Relaxed point defects in Ba3Sc2O5Cu2Se2 (I4/mmm)

Each is one defect in a periodic cell, named by the atoms that it adds and removes. Nearby atoms may have rearranged, and its site needn't be the most stable one. Unless it was free, the lattice is the bulk crystal's, which may come from another functional.

Sc in place of one Se atom (Ba27Cu18O45Sc19Se17, charge -2, atomic moments summing to 0.7 μB), loosely relaxed in r2SCAN:
126
Lattice="12.5265 0 0 0 12.5265 0 6.2632 6.2632 13.9269" pbc="T T T"
O 12.522 0.003 0
Ba 2.062 2.062 0.034
Ba 10.451 2.072 0.033
Ba 2.072 10.45 0.033
Ba 10.463 10.463 0.029
Sc 8.341 4.178 1.941
Sc 4.179 8.341 1.942
Sc 4.173 4.172 1.975
Sc 12.534 4.19 1.96
Sc 8.349 8.348 1.977
Sc 12.513 8.326 1.953
Sc 4.193 12.534 1.958
Sc 8.329 12.513 1.956
O 12.533 2.126 2.139
O 12.518 10.393 2.129
O 2.128 12.531 2.134
O 10.395 12.516 2.135
Sc 12.525 12.524 2.066
O 8.327 2.088 2.188
O 6.26 4.177 2.248
O 10.433 4.194 2.189
O 4.178 6.259 2.249
O 8.344 6.261 2.245
O 2.087 8.324 2.184
O 6.262 8.342 2.246
O 4.196 10.433 2.185
O 4.178 2.091 2.268
O 2.092 4.176 2.265
O 12.525 6.259 2.292
O 10.431 8.344 2.263
O 8.347 10.43 2.26
O 6.261 12.524 2.293
Ba 10.449 2.071 3.905
Ba 2.07 10.448 3.904
Ba 2.069 2.067 3.977
Ba 6.263 2.09 3.971
Ba 2.09 6.261 3.971
Ba 6.262 6.26 3.955
Ba 10.432 6.262 3.966
Ba 6.263 10.432 3.964
Ba 10.459 10.455 3.975
Se 4.189 8.346 5.547
Se 8.337 8.341 5.541
Se 4.189 4.184 5.56
Se 8.351 4.189 5.552
Se 12.512 4.25 5.579
Se 12.533 8.285 5.577
Se 4.25 12.507 5.582
Se 8.286 12.537 5.572
Sc 12.535 12.532 5.752
Cu 13.068 10.276 6.857
Cu 14.78 11.982 6.851
Cu 10.284 13.065 6.863
Cu 11.985 14.78 6.855
Cu 6.279 4.174 6.969
Cu 10.341 4.222 7.032
Cu 14.61 4.17 6.976
Cu 4.177 6.275 6.966
Cu 8.379 6.279 6.971
Cu 12.511 6.274 6.957
Cu 14.738 8.324 7.033
Cu 6.279 8.38 6.97
Cu 10.411 8.38 6.969
Cu 4.212 10.328 7.023
Cu 8.359 10.432 6.973
Cu 6.278 12.507 6.955
Cu 4.169 14.608 6.974
Cu 8.326 14.724 7.019
Se 10.486 10.499 8.238
Se 14.556 14.559 8.23
Se 6.269 6.272 8.348
Se 14.624 6.237 8.384
Se 10.428 6.298 8.398
Se 6.287 10.429 8.398
Se 6.241 14.622 8.384
Se 14.791 10.266 8.712
Se 10.261 14.793 8.711
Ba 12.527 12.526 9.823
Ba 12.514 8.347 9.936
Ba 8.345 12.514 9.939
Ba 16.706 12.54 9.935
Ba 12.54 16.708 9.938
Ba 16.781 8.271 10.027
Ba 8.369 8.371 9.959
Ba 16.684 16.684 9.951
Ba 8.271 16.783 10.029
O 12.527 6.263 11.627
O 10.446 8.365 11.645
O 8.364 10.447 11.649
O 12.526 10.443 11.644
O 6.261 12.526 11.626
O 10.442 12.527 11.644
O 14.609 12.528 11.646
O 12.528 14.61 11.645
O 16.687 14.608 11.641
O 14.607 16.687 11.645
O 16.697 6.235 11.714
O 8.356 6.291 11.723
O 14.616 8.325 11.726
O 6.289 8.356 11.717
O 16.726 10.436 11.728
O 8.325 14.617 11.729
O 6.235 16.696 11.72
O 10.436 16.727 11.731
Sc 14.603 6.25 11.939
Sc 10.452 6.276 11.943
Sc 10.449 10.448 11.931
Sc 14.628 10.427 11.887
Sc 6.274 10.451 11.943
Sc 6.249 14.601 11.939
Sc 10.427 14.629 11.889
Sc 14.606 14.605 11.935
Sc 6.264 6.263 11.99
Ba 12.525 12.525 13.848
O 10.519 6.311 13.912
Ba 12.548 8.365 13.898
O 10.446 10.445 13.917
O 6.306 10.513 13.913
O 14.585 10.463 13.892
Ba 8.365 12.545 13.899
Ba 16.685 12.502 13.898
O 18.737 14.529 13.907
O 10.466 14.583 13.894
O 14.606 14.605 13.919
Ba 12.504 16.684 13.899
O 14.535 18.742 13.909

Sc in place of one Ba atom (Ba26Cu18O45Sc19Se18, charge +1), loosely relaxed in r2SCAN:
126
Lattice="12.5265 0 0 0 12.5265 0 6.2632 6.2632 13.9269" pbc="T T T"
Ba 6.267 2.064 0.041
Ba 2.062 6.266 0.043
Ba 10.468 6.265 0.04
Ba 6.266 10.468 0.042
Ba 6.266 6.264 0.221
Sc 4.176 4.175 1.968
Sc 8.355 4.176 1.969
Sc 12.528 4.172 1.971
Sc 4.176 8.354 1.967
Sc 8.356 8.355 1.967
Sc 12.528 8.358 1.971
Sc 4.173 12.527 1.97
Sc 8.359 12.527 1.972
Sc 12.527 12.526 1.967
O 4.185 2.094 2.228
O 8.346 2.094 2.226
O 12.529 2.09 2.229
O 2.094 4.182 2.229
O 10.436 4.183 2.227
O 12.527 6.265 2.23
O 2.094 8.343 2.226
O 10.436 8.343 2.226
O 4.186 10.435 2.227
O 8.347 10.435 2.227
O 12.528 10.438 2.229
O 2.091 12.529 2.228
O 6.266 12.529 2.23
O 10.439 12.528 2.229
O 6.266 4.186 2.258
O 4.19 6.265 2.259
O 8.343 6.266 2.257
O 6.266 8.339 2.258
Ba 2.091 2.09 3.975
Ba 6.262 2.086 3.994
Ba 10.438 2.092 3.97
Ba 2.085 6.259 3.992
Ba 6.265 6.259 4.02
Ba 10.443 6.262 3.991
Ba 2.091 10.439 3.966
Ba 6.265 10.445 3.989
Ba 10.437 10.437 3.966
Se 12.518 12.518 5.502
Se 4.175 4.174 5.585
Se 8.353 4.176 5.57
Se 12.519 4.161 5.592
Se 4.177 8.352 5.571
Se 8.361 8.357 5.585
Se 12.526 8.366 5.577
Se 4.163 12.52 5.594
Se 8.37 12.526 5.576
Cu 10.405 4.087 6.966
Cu 14.61 4.085 6.967
Cu 6.283 4.184 6.974
Cu 4.186 6.281 6.974
Cu 8.346 6.273 6.989
Cu 12.509 6.281 6.957
Cu 6.276 8.344 6.99
Cu 10.437 8.428 6.996
Cu 14.612 8.426 6.985
Cu 4.084 10.406 6.966
Cu 8.428 10.434 6.993
Cu 12.511 10.5 6.984
Cu 6.284 12.511 6.956
Cu 10.502 12.511 6.986
Cu 14.506 12.512 6.993
Cu 12.51 14.507 6.994
Cu 4.085 14.61 6.969
Cu 8.425 14.611 6.984
Se 14.616 6.262 8.344
Se 6.263 14.615 8.346
Se 6.264 6.262 8.389
Se 10.434 6.257 8.356
Se 6.258 10.434 8.353
Se 10.48 10.48 8.434
Se 14.567 10.477 8.424
Se 10.477 14.568 8.424
Se 14.566 14.567 8.422
Ba 8.362 8.359 9.939
Ba 12.528 8.362 9.904
Ba 16.692 8.359 9.938
Ba 8.366 12.531 9.903
Ba 16.691 12.531 9.894
Ba 8.361 16.69 9.933
Ba 12.528 16.688 9.892
Ba 16.694 16.691 9.925
Sc 12.531 12.529 10.665
O 12.529 10.633 11.483
O 10.634 12.529 11.483
O 14.425 12.529 11.483
O 12.529 14.425 11.482
O 12.528 6.262 11.645
O 6.264 12.528 11.644
O 8.367 6.262 11.661
O 16.687 6.261 11.657
O 6.264 8.367 11.66
O 10.486 8.38 11.685
O 14.569 8.38 11.685
O 8.381 10.488 11.684
O 16.675 10.488 11.681
O 8.381 14.572 11.687
O 16.675 14.572 11.683
O 6.263 16.688 11.657
O 10.487 16.675 11.683
O 14.57 16.675 11.681
Sc 6.263 6.263 11.918
Sc 10.46 6.264 11.928
Sc 14.595 6.264 11.93
Sc 10.434 10.434 11.911
Sc 14.623 10.434 11.912
Sc 6.264 10.46 11.929
Sc 6.263 14.596 11.929
Sc 10.434 14.623 11.91
Sc 14.624 14.624 11.912
O 6.263 6.263 13.903
O 10.455 6.264 13.911
O 14.604 6.263 13.912
Ba 8.348 8.348 13.915
Ba 16.708 8.348 13.915
O 6.264 10.454 13.912
O 10.493 10.494 13.897
O 14.565 10.494 13.898
O 6.263 14.604 13.912
O 10.495 14.564 13.895
O 14.564 14.565 13.896
Ba 8.348 16.708 13.918
Ba 16.709 16.708 13.915

Sc in place of one Cu atom (Ba27Cu17O45Sc19Se18, charge +2), relaxed in r2SCAN:
126
Lattice="12.5265 0 0 0 12.5265 0 6.2632 6.2632 13.9269" pbc="T T T"
Ba 6.263 6.26 0.014
Ba 6.262 10.441 0.013
Sc 4.178 4.185 1.96
Sc 8.346 4.184 1.96
Sc 12.525 4.176 1.956
Sc 4.181 8.348 1.967
Sc 8.343 8.349 1.967
Sc 12.525 8.349 1.969
Sc 4.178 12.516 1.959
Sc 8.346 12.516 1.959
Sc 12.525 12.525 1.956
O 4.179 2.087 2.225
O 8.347 2.086 2.225
O 6.262 4.18 2.239
O 4.181 6.264 2.247
O 8.345 6.263 2.246
O 2.09 8.348 2.237
O 6.262 8.348 2.247
O 10.435 8.348 2.235
O 4.18 10.436 2.242
O 8.346 10.435 2.242
O 6.262 12.52 2.237
O 12.527 2.087 2.275
O 2.086 4.177 2.258
O 10.438 4.176 2.256
O 12.527 6.258 2.258
O 12.527 10.441 2.253
O 2.086 12.524 2.256
O 10.439 12.524 2.255
Ba 2.135 2.087 3.883
Ba 6.261 2.087 3.922
Ba 10.393 2.088 3.88
Ba 2.109 6.276 3.94
Ba 10.418 6.276 3.936
Ba 2.109 10.425 3.933
Ba 10.418 10.423 3.932
Ba 6.263 6.269 3.972
Ba 6.262 10.43 3.964
Se 8.349 4.176 5.55
Se 12.536 8.355 5.482
Se 8.347 12.525 5.531
Se 4.18 4.176 5.554
Se 12.522 4.226 5.599
Se 4.178 8.35 5.56
Se 8.359 8.351 5.561
Se 4.179 12.521 5.552
Se 12.52 12.474 5.595
Cu 10.376 4.219 6.945
Cu 14.663 4.224 6.943
Cu 10.459 8.352 6.936
Cu 8.334 10.431 6.949
Cu 10.37 12.472 6.937
Cu 14.662 12.475 6.939
Cu 4.371 14.611 6.857
Cu 8.158 14.607 6.856
Cu 6.277 4.177 6.971
Cu 4.187 6.285 6.958
Cu 8.364 6.285 6.973
Cu 12.527 6.49 7.044
Cu 6.279 8.378 6.968
Cu 14.612 8.383 6.957
Cu 12.53 10.227 7.041
Cu 4.185 10.409 6.956
Cu 6.278 12.516 6.955
Sc 12.528 14.612 6.95
Se 6.268 6.269 8.347
Se 10.439 10.44 8.348
Se 10.382 14.61 8.305
Se 14.666 14.615 8.309
Se 10.451 6.259 8.357
Se 14.612 6.267 8.35
Se 6.26 10.448 8.356
Se 14.612 10.449 8.362
Se 6.261 14.614 8.407
Ba 8.345 8.351 9.943
Ba 16.707 8.351 9.942
Ba 12.526 8.352 9.99
Ba 8.333 12.509 9.969
Ba 12.523 12.48 10.019
Ba 16.718 12.509 9.967
Ba 8.333 16.719 9.969
Ba 12.526 16.748 10.02
Ba 16.719 16.722 9.965
O 10.433 12.528 11.644
O 14.616 12.529 11.642
O 12.526 14.615 11.627
O 16.697 14.616 11.647
O 10.434 16.7 11.645
O 14.617 16.7 11.644
O 8.348 6.266 11.661
O 12.526 6.266 11.676
O 16.702 6.267 11.66
O 6.261 8.351 11.661
O 10.432 8.351 11.671
O 14.618 8.351 11.672
O 8.348 10.436 11.661
O 12.525 10.436 11.679
O 16.701 10.436 11.659
O 6.261 12.525 11.667
O 8.353 14.615 11.651
O 6.261 16.703 11.668
Sc 6.262 6.268 11.934
Sc 10.429 6.265 11.941
Sc 14.622 6.265 11.942
Sc 6.262 10.434 11.934
Sc 10.428 10.437 11.942
Sc 14.622 10.438 11.941
Sc 6.261 14.614 11.937
Sc 10.438 14.614 11.945
Sc 14.613 14.614 11.947
O 6.262 6.271 13.913
Ba 8.353 8.35 13.891
Ba 12.527 8.35 13.917
Ba 16.698 8.351 13.89
O 6.262 10.431 13.913
O 10.427 10.45 13.914
O 14.623 10.451 13.914
Ba 8.345 12.531 13.917
Ba 16.706 12.53 13.916
O 6.262 14.612 13.916
O 10.447 14.612 13.915
O 14.605 14.612 13.916
Ba 8.345 16.696 13.916
Ba 16.706 16.697 13.914
O 10.428 18.777 13.913
O 14.623 18.777 13.914

Sc in place of one Cu atom (Ba27Cu17O45Sc19Se18, charge +1, atomic moments summing to 0.7 μB), relaxed in r2SCAN:
126
Lattice="12.5265 0 0 0 12.5265 0 6.2632 6.2632 13.9269" pbc="T T T"
Ba 6.262 6.258 0.001
Ba 6.261 10.442 0
Sc 4.177 4.18 1.965
Sc 8.347 4.18 1.965
Sc 12.526 4.178 1.965
Sc 4.181 8.348 1.962
Sc 8.343 8.349 1.961
Sc 12.525 8.349 1.967
Sc 4.177 12.521 1.963
Sc 8.347 12.521 1.964
Sc 12.524 12.522 1.965
O 4.173 2.087 2.234
O 8.351 2.087 2.232
O 6.262 4.176 2.239
O 4.18 6.264 2.242
O 8.346 6.264 2.24
O 12.526 6.261 2.246
O 2.09 8.348 2.231
O 6.262 8.348 2.245
O 10.434 8.349 2.229
O 4.18 10.435 2.237
O 8.346 10.435 2.235
O 12.526 10.438 2.243
O 6.262 12.524 2.237
O 10.437 12.525 2.249
O 12.526 2.087 2.272
O 2.087 4.175 2.252
O 10.438 4.175 2.25
O 2.086 12.525 2.251
Ba 2.104 2.088 3.923
Ba 6.261 2.088 3.936
Ba 10.42 2.089 3.921
Ba 2.103 6.274 3.946
Ba 10.422 6.275 3.943
Ba 2.103 10.425 3.939
Ba 10.421 10.425 3.939
Ba 6.265 6.267 3.968
Ba 6.264 10.432 3.96
Se 4.185 4.174 5.544
Se 8.34 4.177 5.543
Se 12.532 8.358 5.49
Se 4.182 12.516 5.539
Se 8.338 12.531 5.528
Se 12.52 4.294 5.593
Se 4.175 8.349 5.559
Se 8.363 8.352 5.561
Se 12.517 12.414 5.586
Cu 10.37 4.222 6.945
Cu 14.667 4.23 6.941
Cu 8.352 10.442 6.946
Cu 10.365 12.467 6.937
Cu 14.664 12.469 6.937
Cu 4.328 14.601 6.904
Cu 8.205 14.615 6.925
Sc 12.529 14.614 6.95
Cu 6.271 4.159 6.967
Cu 4.184 6.279 6.959
Cu 8.377 6.279 6.97
Cu 12.523 6.442 6.999
Cu 6.28 8.377 6.966
Cu 10.472 8.355 6.955
Cu 14.598 8.381 6.957
Cu 12.52 10.291 6.99
Cu 4.182 10.413 6.955
Cu 6.272 12.53 6.952
Se 6.272 6.266 8.344
Se 10.324 14.61 8.317
Se 14.731 14.617 8.308
Se 10.448 6.263 8.372
Se 14.616 6.273 8.359
Se 6.265 10.448 8.353
Se 10.437 10.436 8.367
Se 14.613 10.442 8.368
Se 6.259 14.612 8.407
Ba 8.35 8.35 9.945
Ba 16.704 8.35 9.943
Ba 12.527 8.352 9.971
Ba 8.338 12.512 9.963
Ba 12.524 12.51 9.978
Ba 16.713 12.511 9.961
Ba 8.338 16.715 9.964
Ba 12.527 16.718 9.978
Ba 16.714 16.719 9.96
O 14.612 12.527 11.649
O 12.526 14.614 11.629
O 8.349 6.266 11.666
O 12.526 6.26 11.668
O 16.702 6.267 11.666
O 6.262 8.35 11.659
O 10.437 8.351 11.669
O 14.614 8.351 11.67
O 8.349 10.434 11.667
O 12.526 10.441 11.668
O 16.702 10.435 11.665
O 6.261 12.523 11.671
O 10.437 12.526 11.651
O 8.351 14.614 11.662
O 16.7 14.615 11.659
O 6.261 16.704 11.672
O 10.438 16.7 11.651
O 14.613 16.701 11.652
Sc 6.262 6.268 11.941
Sc 10.435 6.263 11.936
Sc 14.617 6.263 11.938
Sc 6.262 10.433 11.94
Sc 10.435 10.438 11.937
Sc 14.617 10.439 11.937
Sc 6.262 14.613 11.937
Sc 10.436 14.613 11.936
Sc 14.615 14.613 11.937
O 6.262 6.272 13.918
O 14.617 6.257 13.914
Ba 8.354 8.35 13.902
Ba 12.527 8.351 13.916
Ba 16.696 8.351 13.901
O 6.262 10.43 13.918
O 10.434 10.445 13.915
O 14.617 10.445 13.914
Ba 8.347 12.529 13.916
Ba 16.704 12.528 13.915
O 6.262 14.612 13.915
O 10.449 14.612 13.91
O 14.603 14.612 13.91
Ba 8.348 16.698 13.915
Ba 16.703 16.699 13.913
O 10.434 18.781 13.913
